Relaxed surfaces of Nb2SiMn3 (P63/mmc)

Miller indices refer to the conventional cell with roughly a = 4.9 Å, c = 8.1 Å. A slab's termination, or an adsorbate's site, needn't be the most stable one. Unless it was free, the lattice is the bulk crystal's, which may come from another functional.

A (0001) slab (12 Mn, 8 Nb and 4 Si atoms, net moment 4.8 μB), relaxed in r2SCAN with the first 8 atoms held:
24
Lattice="4.9084 0 0 -2.4542 4.2508 0 0 0 29.0376" pbc="T T F"
Si 0 0 11.822
Nb 0 2.834 12.323
Mn 1.253 0.724 13.787
Mn 3.655 0.724 13.787
Mn 2.454 2.803 13.787
Nb 0 2.834 15.251
Si 0 0 15.752
Nb 2.454 1.417 16.253
Nb 0 2.834 7.664
Si 0 0 7.766
Nb 2.454 1.417 8.437
Mn 0 1.432 9.838
Mn -1.214 3.535 9.838
Mn 1.214 3.535 9.838
Nb 2.454 1.417 11.333
Mn 0 1.454 17.722
Mn -1.195 3.524 17.722
Mn 1.195 3.524 17.722
Nb 2.454 1.417 19.131
Si 0 0 19.637
Nb 0 2.834 20.231
Mn 1.234 0.712 21.675
Mn 3.675 0.712 21.675
Mn 2.454 2.826 21.675

A (0001) slab (24 Mn, 16 Nb and 8 Si atoms), relaxed in r2SCAN:
48
Lattice="4.9084 0 0 0 8.5016 0 0 0 30.5015" pbc="T T F"
Si 0 0.049 7.435
Nb 2.454 1.184 8.05
Nb 0 5.891 8.104
Mn 1.219 3.535 9.244
Mn 3.689 3.535 9.244
Mn 2.454 5.702 9.307
Mn 0 1.447 9.372
Mn 1.24 7.79 9.383
Mn 3.668 7.79 9.383
Nb 2.454 1.395 10.856
Nb 0 5.685 10.874
Si 2.454 4.251 11.295
Si 0 8.5 11.332
Nb 0 2.823 11.8
Nb 2.454 7.091 11.836
Mn 1.253 0.725 13.287
Mn 3.655 0.725 13.287
Mn 2.454 2.806 13.269
Mn 1.205 4.969 13.276
Mn 3.703 4.969 13.276
Mn 0 7.055 13.293
Nb 0 2.829 14.737
Nb 2.454 7.088 14.75
Si 2.454 4.245 15.249
Si 0 0.005 15.252
Nb 2.454 1.421 15.765
Nb 0 5.663 15.751
Mn 0 1.444 17.233
Mn 1.201 3.525 17.215
Mn 3.707 3.525 17.215
Mn 2.454 5.697 17.208
Mn 1.249 7.782 17.225
Mn 3.659 7.782 17.225
Nb 2.454 1.427 18.702
Nb 0 5.661 18.666
Si 0 0 19.207
Si 2.454 4.253 19.169
Nb 0 2.855 19.646
Nb 2.454 7.067 19.628
Mn 2.454 2.805 21.13
Mn 1.214 4.963 21.118
Mn 3.695 4.963 21.118
Mn 0 7.051 21.195
Mn 1.235 0.717 21.257
Mn 3.674 0.717 21.257
Nb 2.454 6.863 22.397
Nb 0 3.069 22.452
Si 2.454 4.203 23.067

A (11-20) slab (30 Mn, 20 Nb and 10 Si atoms), relaxed in r2SCAN:
60
Lattice="7.8607 0 0 0 8.5016 0 0 0 26.9984" pbc="T T F"
Mn 1.965 3.833 7.193
Mn 5.896 4.669 7.194
Mn 1.965 1.384 8.464
Mn 5.896 7.117 8.465
Si 0 0 8.71
Si 3.93 0 8.71
Nb 4.405 2.826 8.764
Nb 7.387 2.826 8.764
Nb 0.474 5.675 8.764
Nb 3.456 5.675 8.764
Mn 5.896 0.782 9.781
Mn 1.965 3.528 9.752
Mn 5.896 4.974 9.752
Mn 1.965 7.72 9.781
Nb 0.502 1.413 11.09
Nb 3.429 1.413 11.09
Mn 5.896 2.814 11.075
Si 0 4.251 11.089
Si 3.93 4.251 11.089
Mn 1.965 5.688 11.075
Nb 4.432 7.088 11.09
Nb 7.359 7.088 11.09
Mn 5.896 0.754 12.249
Mn 1.965 7.748 12.249
Mn 1.965 3.532 12.317
Mn 5.896 4.97 12.317
Si 0 0 13.499
Si 3.93 0 13.499
Mn 1.965 1.438 13.499
Nb 4.418 2.831 13.499
Nb 7.373 2.831 13.499
Nb 0.487 5.67 13.499
Nb 3.443 5.67 13.499
Mn 5.896 7.064 13.499
Mn 5.896 0.754 14.749
Mn 1.965 3.532 14.682
Mn 5.896 4.97 14.682
Mn 1.965 7.748 14.749
Nb 0.502 1.413 15.908
Nb 3.429 1.413 15.908
Mn 5.896 2.814 15.923
Si 0 4.251 15.91
Si 3.93 4.251 15.91
Mn 1.965 5.688 15.923
Nb 4.432 7.088 15.908
Nb 7.359 7.088 15.908
Mn 5.896 0.782 17.217
Mn 1.965 3.528 17.247
Mn 5.896 4.974 17.247
Mn 1.965 7.72 17.217
Nb 4.405 2.826 18.234
Nb 7.387 2.826 18.234
Nb 0.474 5.675 18.234
Nb 3.456 5.675 18.234
Si 0 0 18.289
Si 3.93 0 18.289
Mn 1.965 1.384 18.534
Mn 5.896 7.117 18.533
Mn 1.965 3.833 19.805
Mn 5.896 4.669 19.805

A (10-10) slab (36 Mn, 24 Nb and 12 Si atoms), relaxed in r2SCAN:
72
Lattice="7.8607 0 0 0 9.8168 0 0 0 27.5324" pbc="T T F"
Si 0.004 0 7.589
Si 3.926 0 7.589
Mn 5.896 3.673 8.021
Mn 5.896 6.14 8.021
Mn 5.896 1.204 8.08
Mn 5.896 8.611 8.076
Mn 1.965 4.909 8.546
Mn 1.965 0.001 8.764
Nb 0.466 2.327 8.955
Nb 3.464 2.327 8.955
Nb 0.47 7.489 8.953
Nb 3.461 7.489 8.953
Mn 5.896 2.473 10.188
Mn 5.896 7.343 10.192
Nb 4.435 0 10.318
Nb 7.356 0 10.318
Nb 4.404 4.908 10.259
Nb 7.387 4.908 10.259
Mn 1.965 1.181 10.931
Mn 1.965 3.701 10.852
Mn 1.965 6.112 10.852
Mn 1.965 8.635 10.928
Si 0.007 2.448 11.671
Si 3.924 2.448 11.671
Si 0.005 7.367 11.669
Si 3.925 7.367 11.669
Mn 5.896 1.211 12.375
Mn 5.896 3.711 12.357
Mn 5.896 6.101 12.368
Mn 5.896 8.61 12.387
Nb 0.495 0.006 13.079
Nb 3.436 0.006 13.079
Mn 1.965 2.457 13.092
Nb 0.501 4.904 13.061
Nb 3.429 4.904 13.061
Mn 1.965 7.358 13.084
Mn 5.896 0.004 14.448
Mn 5.896 4.905 14.44
Nb 4.431 2.458 14.472
Nb 7.36 2.458 14.472
Nb 4.425 7.357 14.453
Nb 7.366 7.357 14.453
Mn 1.965 8.569 15.145
Mn 1.965 1.261 15.165
Mn 1.965 3.651 15.175
Mn 1.965 6.151 15.157
Si 3.937 4.914 15.861
Si 7.854 4.914 15.861
Si 3.935 9.812 15.864
Si 7.856 9.812 15.864
Mn 5.896 6.181 16.601
Mn 5.896 8.544 16.605
Mn 5.896 1.251 16.68
Mn 5.896 3.661 16.68
Nb 0.505 7.362 17.214
Nb 3.426 7.362 17.214
Mn 1.965 0.02 17.34
Nb 0.473 2.455 17.274
Nb 3.457 2.455 17.274
Mn 1.965 4.889 17.344
Nb 4.396 5.035 18.577
Nb 7.395 5.035 18.577
Nb 4.4 9.69 18.579
Nb 7.391 9.69 18.579
Mn 5.896 7.361 18.768
Mn 5.896 2.454 18.987
Mn 1.965 1.222 19.511
Mn 1.965 3.69 19.511
Mn 1.965 6.158 19.452
Mn 1.965 8.568 19.456
Si 3.934 7.363 19.943
Si 7.857 7.363 19.943

A (10-11) slab (18 Mn, 12 Nb and 6 Si atoms, net moment 0.4 μB), relaxed in r2SCAN with the first 12 atoms held:
36
Lattice="4.9084 0 0 2.4542 8.9365 0 0 0 25.3742" pbc="T T F"
Nb 4.908 0.32 11.129
Mn 1.201 2.82 11.693
Mn 3.708 2.82 11.693
Si 2.454 4.893 11.991
Mn 3.708 6.965 12.289
Mn 6.109 6.965 12.289
Nb 2.454 0.528 12.852
Mn 4.908 1.83 13.522
Nb 4.908 4.66 13.476
Si 2.454 8.35 13.86
Nb 2.454 3.104 14.245
Mn 2.454 5.933 14.199
Nb 2.454 2.394 7.685
Mn 3.69 4.774 7.851
Mn 6.126 4.774 7.851
Si 4.908 6.851 8.358
Mn 1.219 0.076 8.46
Mn 3.69 0.076 8.46
Nb 4.908 2.536 9.178
Nb 2.454 6.614 9.733
Mn 2.454 3.818 9.784
Si 2.454 1.41 10.179
Mn 4.908 7.964 10.471
Nb 4.908 5.111 10.551
Nb 4.908 7.305 14.844
Mn 1.259 0.811 15.448
Mn 3.65 0.811 15.448
Si 4.908 2.918 15.676
Mn 3.662 4.961 16.04
Mn 6.155 4.961 16.04
Nb 2.454 7.384 16.543
Nb 2.454 2.737 17.087
Si 4.908 6.454 17.421
Mn 4.908 8.819 17.522
Nb 4.908 1.144 17.668
Mn 4.908 3.907 18.114

A (11-22) slab (36 Mn, 24 Nb and 12 Si atoms), relaxed in r2SCAN with the first 24 atoms held:
72
Lattice="8.5016 0 0 0 9.2673 0 0 0 26.4949" pbc="T T F"
Nb 2.834 0.309 11.553
Nb 1.417 4.943 11.553
Si 0 0.734 11.819
Mn 3.527 3.037 11.841
Mn 7.778 3.065 11.797
Si 4.251 5.368 11.819
Mn 0.724 7.671 11.841
Mn 4.974 7.699 11.797
Nb 5.668 1.159 12.084
Nb 7.085 5.793 12.084
Mn 1.447 2.401 12.86
Mn 2.803 7.035 12.86
Nb 5.668 3.643 13.635
Nb 7.085 8.276 13.635
Mn 7.778 1.737 13.923
Mn 3.527 1.765 13.878
Si 0 4.068 13.901
Mn 0.724 6.399 13.878
Mn 4.974 6.371 13.923
Si 4.251 8.702 13.901
Nb 2.834 4.493 14.166
Nb 1.417 9.127 14.166
Mn 5.698 1.101 14.941
Mn 7.054 5.735 14.941
Mn 0.505 0.936 7.458
Mn 5.028 1.079 7.468
Mn 3.747 5.569 7.457
Mn 7.723 5.713 7.468
Nb 2.734 2.908 7.619
Nb 1.517 7.543 7.618
Si 0.022 3.307 7.739
Si 4.228 7.941 7.739
Nb 5.69 3.675 8.173
Nb 7.062 8.309 8.173
Mn 2.778 0.4 8.618
Mn 1.473 5.034 8.616
Nb 7.081 1.577 9.522
Nb 5.671 6.211 9.522
Mn 3.482 4.357 9.685
Mn 0.769 8.992 9.685
Si 4.211 2.004 9.752
Mn 7.813 4.348 9.756
Si 0.04 6.637 9.752
Mn 4.939 8.982 9.755
Nb 1.408 2.42 10.023
Nb 2.842 7.054 10.023
Mn 5.687 3.679 10.783
Mn 7.066 8.312 10.783
Nb 1.413 2.385 15.679
Nb 2.838 7.019 15.679
Mn 3.503 0.446 16.01
Mn 7.796 0.455 15.964
Si 4.248 2.771 15.972
Mn 0.748 5.08 16.01
Mn 4.957 5.089 15.964
Si 0.003 7.405 15.972
Nb 7.082 3.204 16.229
Nb 5.671 7.838 16.229
Mn 2.799 4.434 17.015
Mn 1.451 9.068 17.015
Nb 5.643 1.043 17.726
Nb 7.109 5.677 17.726
Si 0.052 1.5 17.996
Si 4.198 6.134 17.996
Nb 2.808 1.885 18.11
Nb 1.442 6.518 18.11
Mn 4.914 3.736 18.199
Mn 0.695 3.838 18.173
Mn 7.838 8.369 18.199
Mn 3.556 8.472 18.173
Mn 7.036 2.94 19.351
Mn 5.716 7.574 19.351

A (10-12) slab (24 Mn, 16 Nb and 8 Si atoms), relaxed in r2SCAN:
48
Lattice="4.9084 0 0 0 11.5788 0 0 0 26.0976" pbc="T T F"
Mn 1.222 0.339 7.684
Mn 3.687 0.339 7.684
Nb 0 2.861 7.74
Mn 0 5.684 8.032
Nb 2.454 9.392 8.35
Si 0 8.001 8.74
Si 2.454 2.159 8.753
Mn 0 10.377 9.145
Nb 2.454 6.597 9.398
Mn 1.209 4.067 9.617
Mn 3.7 4.067 9.617
Nb 0 1.463 10.087
Nb 2.454 11.377 10.356
Mn 1.248 8.801 10.663
Mn 3.661 8.801 10.663
Nb 0 6.245 10.995
Mn 2.454 2.49 11.15
Si 2.454 4.877 11.584
Si 0 10.663 11.602
Mn 2.454 7.264 12.058
Nb 0 3.493 12.2
Mn 1.253 0.954 12.576
Mn 3.656 0.954 12.576
Nb 2.454 9.973 12.952
Nb 0 8.252 13.146
Mn 1.202 5.692 13.521
Mn 3.707 5.692 13.521
Nb 2.454 3.153 13.898
Mn 0 10.962 14.04
Si 0 1.77 14.514
Si 2.454 7.563 14.496
Mn 0 4.157 14.948
Nb 2.454 0.402 15.102
Mn 1.206 9.424 15.434
Mn 3.702 9.424 15.434
Nb 0 6.848 15.742
Nb 2.454 5.184 16.011
Mn 1.245 2.579 16.481
Mn 3.663 2.579 16.481
Nb 0 0.05 16.699
Mn 2.454 7.849 16.953
Si 0 4.487 17.345
Si 2.454 10.225 17.358
Nb 0 8.833 17.748
Mn 2.454 0.963 18.065
Nb 2.454 3.786 18.358
Mn 1.233 6.307 18.414
Mn 3.676 6.307 18.414

A (11-21) slab (30 Mn, 20 Nb and 10 Si atoms, net moment 2 μB), relaxed in r2SCAN with the first 21 atoms held:
60
Lattice="8.5016 0 0 4.2508 8.2349 0 0 0 26.4683" pbc="T T F"
Nb 9.919 6.294 11.315
Si 4.251 6.772 11.465
Nb 7.085 7.251 11.614
Mn 7.778 4.538 12.025
Mn 7.054 0.413 12.05
Mn 3.527 4.523 12.075
Nb 2.834 1.81 12.486
Si 8.502 2.289 12.636
Nb 5.668 2.768 12.785
Mn 0.724 0.04 13.247
Mn 4.974 0.055 13.196
Mn 9.949 4.165 13.222
Nb 5.668 5.562 13.658
Si 8.502 6.041 13.807
Nb 11.335 6.519 13.957
Mn 3.527 3.807 14.368
Mn 7.778 3.791 14.418
Mn 7.054 7.917 14.393
Nb 7.085 1.079 14.829
Si 4.251 1.558 14.979
Nb 1.417 2.036 15.128
Mn 3.858 6.283 7.288
Nb 2.805 3.368 8.047
Si 8.517 3.701 8.063
Mn 8.986 1.335 8.258
Mn 5.114 1.538 8.327
Nb 5.734 4.306 8.345
Mn 9.886 5.709 8.373
Nb 5.731 7.07 9.137
Si 8.47 7.513 9.219
Nb 11.321 7.896 9.448
Mn 2.809 1.198 9.607
Mn 3.537 5.261 9.624
Mn 7.761 5.273 9.662
Nb 7.084 2.529 10.198
Si 4.267 3.011 10.323
Nb 9.922 3.469 10.452
Mn 0.749 0.803 10.812
Mn 4.957 0.799 10.908
Mn 5.698 4.891 10.896
Mn 4.967 7.534 15.52
Mn 5.699 3.444 15.554
Mn 9.257 7.536 15.6
Nb 9.926 4.859 16
Si 4.268 5.306 16.114
Nb 7.09 5.819 16.267
Mn 11.323 7.166 16.711
Mn 3.529 3.046 16.816
Mn 7.758 3.084 16.804
Nb 2.826 0.371 17.113
Si 8.484 0.84 17.197
Nb 5.73 1.319 17.297
Mn 4.907 6.808 18.025
Mn 1.399 2.63 18.096
Mn 9.247 6.992 18.096
Nb 5.717 4.123 18.166
Si 8.55 4.656 18.441
Nb 2.872 4.923 18.412
Mn 3.893 2.062 19.199
Mn 7.034 6.418 19.341

A (20-21) slab (36 Mn, 24 Nb and 12 Si atoms, net moment 0.5 μB), relaxed in r2SCAN with the first 26 atoms held:
72
Lattice="4.9084 0 0 2.4542 16.286 0 0 0 26.6176" pbc="T T F"
Si 2.454 2.685 11.021
Nb 2.454 15.291 11.493
Nb 4.908 11.127 11.835
Mn 2.454 0.41 11.905
Mn 3.708 8.565 11.861
Mn 6.109 8.565 11.861
Si 2.454 6.479 12.047
Mn 1.201 4.393 12.232
Mn 3.708 4.393 12.232
Mn 2.454 12.548 12.188
Nb 4.908 1.831 12.258
Nb 4.908 13.953 12.6
Si 2.454 10.273 13.072
Nb 4.908 6.593 13.545
Nb 2.454 2.429 13.887
Mn 3.708 16.153 13.913
Mn 6.109 16.153 13.913
Mn 2.454 7.998 13.957
Si 2.454 14.067 14.098
Mn 4.908 3.85 14.24
Nb 4.908 9.419 14.309
Mn 3.708 11.981 14.284
Mn 6.109 11.981 14.284
Nb 2.454 5.255 14.651
Si 4.908 1.575 15.124
Nb 4.908 14.181 15.597
Mn 4.908 1.689 7.569
Nb 2.454 0.18 7.657
Mn 3.663 9.663 7.684
Mn 6.154 9.663 7.684
Mn 4.908 13.716 7.86
Mn 1.211 5.362 7.957
Mn 3.697 5.362 7.957
Nb 2.454 12.221 7.987
Si 4.908 7.522 8.068
Nb 2.454 2.915 8.356
Nb 2.454 15.084 8.566
Si 4.908 11.377 9.014
Nb 2.454 7.635 9.377
Mn 1.191 0.974 9.803
Mn 3.717 0.974 9.803
Nb 4.908 3.503 9.857
Mn 4.908 9.111 9.874
Si 4.908 15.166 10.03
Mn 2.454 4.964 10.11
Mn 3.661 13.093 10.149
Mn 6.156 13.093 10.149
Nb 2.454 10.494 10.24
Nb 4.908 6.37 10.585
Nb 2.454 10.035 15.894
Mn 1.245 7.463 15.98
Mn 3.663 7.463 15.98
Mn 2.454 15.59 16.031
Si 4.908 5.394 16.102
Nb 2.454 0.789 16.343
Mn 1.262 3.297 16.337
Mn 3.647 3.297 16.337
Mn 4.908 11.416 16.253
Nb 2.454 12.865 16.748
Si 4.908 9.167 17.121
Nb 2.454 5.53 17.55
Nb 4.908 1.302 17.955
Si 4.908 12.969 18.066
Mn 3.692 15.056 18.117
Mn 6.125 15.056 18.117
Nb 2.454 8.338 18.169
Mn 4.908 6.866 18.266
Nb 4.908 4.125 18.477
Mn 3.662 10.859 18.45
Mn 6.155 10.859 18.45
Mn 2.454 2.892 18.564
Si 2.454 0.602 19.071

A (21-30) slab (42 Mn, 28 Nb and 14 Si atoms), relaxed in r2SCAN:
84
Lattice="7.8607 0 0 0 12.9864 0 0 0 25.491" pbc="T T F"
Mn 5.896 5.164 7.267
Mn 1.965 10.569 7.433
Mn 1.965 4.417 7.461
Nb 4.45 11.866 7.669
Nb 7.341 11.866 7.669
Mn 5.896 1.507 7.938
Mn 5.896 7.857 8.032
Si 0.003 9.252 8.043
Si 3.927 9.252 8.043
Mn 1.965 12.959 8.26
Nb 0.486 6.536 8.638
Nb 3.444 6.536 8.638
Mn 5.896 10.209 8.956
Nb 4.397 3.768 9.166
Nb 7.394 3.768 9.166
Mn 1.965 8.738 9.249
Mn 1.965 2.362 9.274
Si 3.94 0.909 9.578
Si 7.851 0.909 9.578
Mn 5.896 6.029 9.726
Mn 5.896 12.506 9.773
Mn 1.965 4.647 10.039
Nb 0.502 11.114 10.115
Nb 3.429 11.114 10.115
Mn 5.896 1.89 10.611
Nb 4.43 8.365 10.657
Nb 7.361 8.365 10.657
Mn 1.965 0.445 10.911
Mn 1.965 6.995 10.91
Si 0 5.587 11.196
Si 3.931 5.587 11.196
Mn 5.896 4.17 11.425
Mn 5.896 10.701 11.38
Nb 0.493 2.794 11.705
Nb 3.437 2.794 11.705
Mn 1.965 9.233 11.658
Nb 4.423 0.002 12.199
Nb 7.368 0.002 12.199
Mn 5.896 6.525 12.244
Mn 1.965 5.08 12.525
Mn 1.965 11.625 12.482
Si 0 10.204 12.746
Si 3.93 10.204 12.746
Mn 5.896 2.341 12.966
Mn 5.896 8.783 13.009
Mn 1.965 0.896 13.247
Nb 0.493 7.419 13.292
Nb 3.438 7.419 13.292
Nb 4.423 4.627 13.786
Nb 7.368 4.627 13.786
Mn 5.896 11.174 13.833
Mn 1.965 3.251 14.066
Mn 1.965 9.706 14.111
Si 0 1.834 14.295
Si 3.93 1.834 14.295
Mn 5.896 0.426 14.581
Mn 5.896 6.975 14.58
Nb 0.5 12.042 14.834
Nb 3.431 12.042 14.834
Mn 1.965 5.531 14.88
Nb 4.432 9.294 15.376
Nb 7.359 9.294 15.376
Mn 5.896 2.774 15.452
Mn 1.965 7.901 15.718
Mn 1.965 1.391 15.765
Si 0.01 6.512 15.913
Si 3.921 6.512 15.913
Mn 5.896 5.059 16.217
Mn 5.896 11.669 16.242
Nb 0.467 3.653 16.325
Nb 3.463 3.653 16.325
Mn 1.965 10.198 16.534
Nb 4.417 0.885 16.853
Nb 7.375 0.885 16.853
Mn 5.896 7.448 17.231
Si 3.933 11.155 17.447
Si 7.858 11.155 17.447
Mn 1.965 12.55 17.459
Mn 1.965 5.914 17.553
Nb 0.519 8.542 17.822
Nb 3.411 8.542 17.822
Mn 5.896 3.004 18.03
Mn 5.896 9.838 18.058
Mn 1.965 2.257 18.224

A (10-13) slab (30 Mn, 20 Nb and 10 Si atoms, net moment 0.3 μB), relaxed in r2SCAN with the first 20 atoms held:
60
Lattice="4.9084 0 0 2.4542 14.9805 0 0 0 25.7308" pbc="T T F"
Nb 2.454 10.419 10.791
Mn 3.655 13.009 10.914
Mn 6.162 13.009 10.914
Nb 2.454 0.593 11.053
Mn 4.908 4.326 11.649
Si 2.454 7.743 11.851
Mn 4.908 11.161 12.053
Nb 2.454 14.894 12.65
Mn 1.253 2.478 12.788
Mn 3.655 2.478 12.788
Nb 2.454 5.068 12.911
Nb 4.908 6.8 13.021
Si 4.908 13.424 12.966
Mn 3.708 9.391 13.144
Mn 6.109 9.391 13.144
Nb 2.454 11.955 13.283
Mn 2.454 0.707 13.88
Si 4.908 4.125 14.082
Mn 2.454 7.542 14.283
Nb 4.908 11.275 14.88
Mn 2.454 3.525 7.387
Si 2.454 14.617 7.512
Mn 3.676 9.748 8.229
Mn 6.14 9.748 8.229
Nb 4.908 7.112 8.403
Si 2.454 5.684 8.519
Mn 1.235 1.566 8.58
Mn 3.673 1.566 8.58
Nb 2.454 12.263 8.625
Nb 4.908 14.021 8.584
Nb 4.908 4.2 8.914
Mn 2.454 7.953 9.369
Si 4.908 11.399 9.588
Mn 2.454 14.774 9.895
Nb 2.454 3.512 10.394
Mn 1.208 6.104 10.564
Mn 3.701 6.104 10.564
Si 4.908 2.063 10.715
Nb 4.908 8.696 10.741
Mn 3.656 13.859 15.003
Mn 6.161 13.859 15.003
Nb 4.908 1.483 15.118
Nb 2.454 3.172 15.19
Si 2.454 9.807 15.22
Mn 1.249 5.759 15.367
Mn 3.659 5.759 15.367
Nb 4.908 8.32 15.528
Mn 2.454 12.088 16.17
Si 2.454 0.514 16.301
Mn 4.908 3.905 16.555
Nb 2.454 7.655 17.053
Nb 4.908 12.882 17.214
Nb 2.454 14.61 17.25
Si 4.908 6.155 17.408
Mn 3.704 10.266 17.389
Mn 6.113 10.266 17.389
Nb 2.454 4.749 17.52
Mn 1.222 2.115 17.706
Mn 3.686 2.115 17.706
Mn 4.908 8.28 18.559

A (20-23) slab (42 Mn, 28 Nb and 14 Si atoms, net moment 0.6 μB), relaxed in r2SCAN with the first 36 atoms held:
84
Lattice="4.9084 0 0 2.4542 20.2432 0 0 0 26.9698" pbc="T T F"
Mn 1.201 5.409 11.327
Mn 3.708 5.409 11.327
Mn 2.454 15.502 11.362
Si 2.454 17.94 11.476
Mn 4.908 0.135 11.59
Mn 1.253 10.228 11.625
Mn 3.655 10.228 11.625
Nb 4.908 2.924 12.067
Nb 4.908 7.761 12.342
Si 4.908 12.21 12.301
Nb 4.908 16.658 12.261
Nb 2.454 1.252 12.536
Mn 2.454 4.041 13.013
Mn 3.655 14.192 12.977
Mn 6.162 14.192 12.977
Si 2.454 6.479 13.127
Mn 2.454 8.917 13.24
Mn 3.708 19.01 13.276
Mn 6.109 19.01 13.276
Nb 2.454 11.706 13.717
Nb 4.908 5.198 13.911
Si 4.908 0.749 13.952
Nb 2.454 16.544 13.993
Nb 4.908 10.035 14.186
Mn 1.253 2.731 14.628
Mn 3.655 2.731 14.628
Mn 4.908 12.824 14.663
Si 4.908 15.262 14.777
Mn 1.201 7.55 14.927
Mn 3.708 7.55 14.927
Mn 4.908 17.7 14.891
Nb 2.454 0.246 15.368
Nb 2.454 5.084 15.643
Si 2.454 9.532 15.603
Nb 2.454 13.98 15.562
Nb 2.454 18.818 15.837
Nb 4.908 1.535 7.809
Mn 4.908 18.204 7.846
Nb 4.908 15.39 7.934
Mn 2.454 2.913 8.142
Si 2.454 0.348 8.2
Mn 3.686 12.874 8.24
Mn 6.13 12.874 8.24
Nb 2.454 5.512 9.004
Si 2.454 14.832 9.036
Nb 2.454 19.253 9.01
Nb 2.454 10.463 9.236
Nb 4.908 3.916 9.359
Mn 4.908 6.748 9.473
Mn 3.699 16.838 9.635
Mn 6.117 16.838 9.635
Si 4.908 9.133 9.858
Mn 4.908 11.55 9.903
Mn 1.212 1.429 9.974
Mn 3.696 1.429 9.974
Nb 4.908 14.334 10.455
Si 2.454 3.386 10.682
Nb 2.454 7.861 10.683
Nb 4.908 19.196 10.677
Nb 2.454 12.724 10.945
Mn 3.704 11.511 16.266
Mn 6.113 11.511 16.266
Mn 4.908 1.369 16.366
Si 4.908 3.819 16.386
Mn 4.908 6.224 16.52
Mn 3.665 16.327 16.624
Mn 6.151 16.327 16.624
Nb 4.908 8.993 16.929
Nb 2.454 2.561 17.115
Nb 4.908 13.878 17.202
Si 4.908 18.327 17.231
Nb 2.454 7.368 17.541
Mn 2.454 10.173 17.984
Mn 1.222 0.035 18.059
Mn 3.686 0.035 18.059
Si 2.454 12.576 18.051
Mn 1.249 4.843 18.308
Mn 3.66 4.843 18.308
Nb 2.454 17.758 18.336
Mn 2.454 14.959 18.414
Nb 4.908 11.232 18.65
Si 4.908 6.97 18.796
Mn 1.21 8.901 19.645
Mn 3.699 8.901 19.645

A (11-23) slab (36 Mn, 24 Nb and 12 Si atoms, net moment 3.2 μB), relaxed in r2SCAN with the first 29 atoms held:
72
Lattice="8.5016 0 0 4.2508 10.7703 0 0 0 25.508" pbc="T T F"
Nb 9.919 10.649 10.867
Mn 3.527 1.768 10.992
Mn 7.778 1.804 10.953
Mn 7.054 7.171 10.972
Nb 9.919 3.694 11.078
Si 4.251 4.059 11.42
Nb 7.085 4.425 11.763
Mn 4.974 6.351 11.849
Mn 1.447 0.947 11.868
Mn 9.225 6.315 11.887
Nb 11.335 8.24 11.973
Si 8.502 8.606 12.316
Mn 3.527 0.127 12.744
Nb 5.668 8.972 12.659
Mn 7.778 0.091 12.783
Mn 2.803 5.494 12.764
Nb 5.668 2.016 12.869
Si 8.502 2.382 13.211
Nb 2.834 2.748 13.554
Mn 9.225 4.673 13.64
Mn 4.974 4.637 13.678
Mn 9.949 10.04 13.659
Nb 7.085 6.562 13.764
Si 4.251 6.928 14.107
Nb 9.919 7.294 14.45
Mn 12.029 9.219 14.536
Mn 7.054 3.816 14.555
Mn 7.778 9.183 14.574
Nb 1.417 0.338 14.66
Mn 2.759 0.037 7.159
Mn 3.722 5.172 7.207
Nb 10.174 7.153 7.744
Si 4.358 7.373 7.923
Mn 9.923 4.381 8.049
Mn 9.178 9.669 8.156
Mn 4.926 9.765 8.18
Nb 7.06 7.802 8.363
Nb 7.065 0.82 8.596
Si 4.286 1.148 8.787
Nb 1.386 1.523 9.146
Mn 3.512 3.453 9.095
Mn 7.774 3.465 9.079
Mn 11.318 8.849 9.163
Nb 5.642 5.334 9.382
Si 8.505 5.754 9.59
Nb 2.865 6.065 9.994
Mn 5.698 2.602 10.074
Mn 4.96 8.016 10.13
Mn 9.26 8.03 10.052
Nb 7.076 9.938 10.221
Si 4.238 10.28 10.535
Si 4.232 0.714 15.008
Nb 7.073 1.067 15.286
Mn 4.955 2.971 15.422
Mn 9.275 2.948 15.49
Nb 2.874 4.906 15.542
Mn 5.697 8.389 15.453
Si 8.543 5.265 15.895
Nb 5.638 5.679 16.154
Nb 9.905 9.424 16.313
Mn 2.797 2.071 16.445
Mn 3.537 7.522 16.443
Mn 7.761 7.526 16.455
Si 4.225 9.845 16.726
Nb 6.989 10.178 16.927
Nb 7.01 3.386 17.09
Mn 5.098 1.177 17.398
Mn 8.953 1.342 17.455
Mn 9.934 6.622 17.469
Si 4.317 3.566 17.636
Nb 1.635 3.851 17.774
Mn 3.72 5.797 18.328
